Relaxed structures from a DFT study of CHCCHCCH adsorbed on Mo(110)

They can include metastable forms and reference structures, such as a clean host or a free molecule. Learned potentials proposed many of the starting structures, and made any amorphous part.

A slab (C5H3Mo64), relaxed in rev-vdW-DF2 with the first 32 atoms held:
72
Lattice="10.9074 0 0 -3.6358 10.2836 0 0 0 22.5" pbc="T T F"
Mo 0 0 6
Mo 2.727 0 6
Mo 5.454 0 6
Mo 8.181 0 6
Mo -0.909 2.571 6
Mo 1.818 2.571 6
Mo 4.545 2.571 6
Mo 7.272 2.571 6
Mo -1.818 5.142 6
Mo 0.909 5.142 6
Mo 3.636 5.142 6
Mo 6.363 5.142 6
Mo -2.727 7.713 6
Mo 0 7.713 6
Mo 2.727 7.713 6
Mo 5.454 7.713 6
Mo 0.909 1.285 8.226
Mo 3.636 1.285 8.226
Mo 6.363 1.285 8.226
Mo 9.089 1.285 8.226
Mo 0 3.856 8.226
Mo 2.727 3.856 8.226
Mo 5.454 3.856 8.226
Mo 8.181 3.856 8.226
Mo -0.909 6.427 8.226
Mo 1.818 6.427 8.226
Mo 4.545 6.427 8.226
Mo 7.272 6.427 8.226
Mo -1.818 8.998 8.226
Mo 0.909 8.998 8.226
Mo 3.636 8.998 8.226
Mo 6.363 8.998 8.226
Mo 1.842 2.572 10.416
Mo 4.541 2.576 10.444
Mo 7.241 2.558 10.418
Mo 4.536 10.261 10.444
Mo 10.892 0.011 10.5
Mo 9.988 2.58 10.473
Mo -1.815 5.144 10.497
Mo 6.367 5.144 10.479
Mo 0.917 5.161 10.454
Mo 3.647 5.154 10.45
Mo -2.72 7.708 10.509
Mo 0.01 7.712 10.458
Mo 2.73 7.713 10.465
Mo 5.466 7.713 10.462
Mo -0.905 10.278 10.468
Mo 1.809 10.275 10.455
Mo 3.621 1.279 12.607
Mo 6.322 1.301 12.578
Mo 8.963 1.329 12.621
Mo 0.095 3.829 12.606
Mo 2.763 3.847 12.584
Mo 5.403 3.878 12.625
Mo 1.817 6.424 12.587
Mo 4.593 6.478 12.605
Mo -1.745 8.949 12.603
Mo 0.897 8.95 12.616
Mo 3.635 9.017 12.573
Mo 1.003 1.291 12.689
Mo 8.032 3.863 12.68
Mo -0.911 6.33 12.747
Mo 7.262 6.498 12.682
Mo 6.423 9.131 12.708
C -0.522 2.092 14.056
C -1.367 4.476 14.099
C 10.398 0.646 14.177
C 8.506 5.487 14.215
C 9.474 3.106 14.602
H 10.317 0.164 15.164
H 8.04 5.649 15.201
H 8.87 2.869 15.49

A slab (C5H3Mo64), relaxed in rev-vdW-DF2 with the first 32 atoms held:
72
Lattice="10.9074 0 0 -3.6358 10.2836 0 0 0 22.5" pbc="T T F"
Mo 0 0 6
Mo 2.727 0 6
Mo 5.454 0 6
Mo 8.181 0 6
Mo -0.909 2.571 6
Mo 1.818 2.571 6
Mo 4.545 2.571 6
Mo 7.272 2.571 6
Mo -1.818 5.142 6
Mo 0.909 5.142 6
Mo 3.636 5.142 6
Mo 6.363 5.142 6
Mo -2.727 7.713 6
Mo 0 7.713 6
Mo 2.727 7.713 6
Mo 5.454 7.713 6
Mo 0.909 1.285 8.226
Mo 3.636 1.285 8.226
Mo 6.363 1.285 8.226
Mo 9.089 1.285 8.226
Mo 0 3.856 8.226
Mo 2.727 3.856 8.226
Mo 5.454 3.856 8.226
Mo 8.181 3.856 8.226
Mo -0.909 6.427 8.226
Mo 1.818 6.427 8.226
Mo 4.545 6.427 8.226
Mo 7.272 6.427 8.226
Mo -1.818 8.998 8.226
Mo 0.909 8.998 8.226
Mo 3.636 8.998 8.226
Mo 6.363 8.998 8.226
Mo 4.546 2.553 10.45
Mo 9.996 2.558 10.441
Mo 0.021 7.726 10.445
Mo -2.719 7.752 10.411
Mo 2.732 0.003 10.454
Mo 10.9 0.001 10.452
Mo 1.825 2.565 10.458
Mo 7.253 2.562 10.454
Mo 0.908 5.148 10.495
Mo 3.644 5.138 10.503
Mo 6.363 5.131 10.476
Mo -1.818 5.159 10.458
Mo 2.734 7.7 10.475
Mo 5.445 7.706 10.473
Mo 1.824 10.282 10.474
Mo 4.539 10.276 10.46
Mo 0.922 1.28 12.612
Mo 3.667 1.305 12.606
Mo 6.389 1.301 12.597
Mo 9.102 1.278 12.593
Mo 2.792 3.811 12.625
Mo -0.997 6.516 12.619
Mo 7.178 6.535 12.608
Mo 3.618 8.934 12.604
Mo -1.837 8.99 12.585
Mo 0.884 9 12.582
Mo 6.323 9.029 12.617
Mo 0.118 3.756 12.663
Mo 5.478 3.862 12.693
Mo 8.276 3.866 12.66
Mo 1.732 6.318 12.705
Mo 4.489 6.391 12.71
C -1.311 4.968 14.097
C 7.194 4.991 14.164
C 0.062 5.361 14.198
C 5.891 5.534 14.249
C 8.401 4.553 14.818
H 0.518 5.569 15.176
H 5.511 5.869 15.228
H 8.425 3.889 15.688

A slab (C5H3Mo64), relaxed in rev-vdW-DF2 with the first 32 atoms held:
72
Lattice="10.9074 0 0 -3.6358 10.2836 0 0 0 22.5" pbc="T T F"
Mo 0 0 6
Mo 2.727 0 6
Mo 5.454 0 6
Mo 8.181 0 6
Mo -0.909 2.571 6
Mo 1.818 2.571 6
Mo 4.545 2.571 6
Mo 7.272 2.571 6
Mo -1.818 5.142 6
Mo 0.909 5.142 6
Mo 3.636 5.142 6
Mo 6.363 5.142 6
Mo -2.727 7.713 6
Mo 0 7.713 6
Mo 2.727 7.713 6
Mo 5.454 7.713 6
Mo 0.909 1.285 8.226
Mo 3.636 1.285 8.226
Mo 6.363 1.285 8.226
Mo 9.089 1.285 8.226
Mo 0 3.856 8.226
Mo 2.727 3.856 8.226
Mo 5.454 3.856 8.226
Mo 8.181 3.856 8.226
Mo -0.909 6.427 8.226
Mo 1.818 6.427 8.226
Mo 4.545 6.427 8.226
Mo 7.272 6.427 8.226
Mo -1.818 8.998 8.226
Mo 0.909 8.998 8.226
Mo 3.636 8.998 8.226
Mo 6.363 8.998 8.226
Mo 2.739 0.03 10.442
Mo 9.988 2.541 10.434
Mo 6.338 5.122 10.434
Mo 9.066 5.109 10.441
Mo 2.751 7.733 10.442
Mo 0.029 7.755 10.425
Mo 5.464 0.015 10.474
Mo 1.804 2.581 10.486
Mo 4.53 2.582 10.48
Mo 7.266 2.563 10.478
Mo 0.914 5.142 10.454
Mo 3.62 5.153 10.492
Mo -2.728 7.718 10.454
Mo 5.467 7.703 10.486
Mo -3.62 10.273 10.492
Mo 4.56 10.273 10.48
Mo -0.847 6.516 12.487
Mo 0.898 1.272 12.632
Mo 3.601 1.291 12.606
Mo 6.366 1.291 12.598
Mo 9.124 1.274 12.605
Mo 8.161 3.827 12.597
Mo 5.43 3.884 12.605
Mo 4.537 6.413 12.632
Mo 0.922 9.017 12.565
Mo 3.653 8.968 12.606
Mo -0.038 3.853 12.653
Mo 2.676 3.876 12.713
Mo 1.851 6.436 12.683
Mo 7.28 6.392 12.653
Mo -1.821 9.033 12.684
Mo 6.398 8.957 12.713
C -0.018 5.504 14.159
C -2.078 6.96 14.159
C 1.267 4.866 14.258
C 7.801 7.959 14.258
C -0.834 6.534 14.78
H 1.664 4.591 15.247
H 7.409 8.241 15.248
H -0.342 7.228 15.479
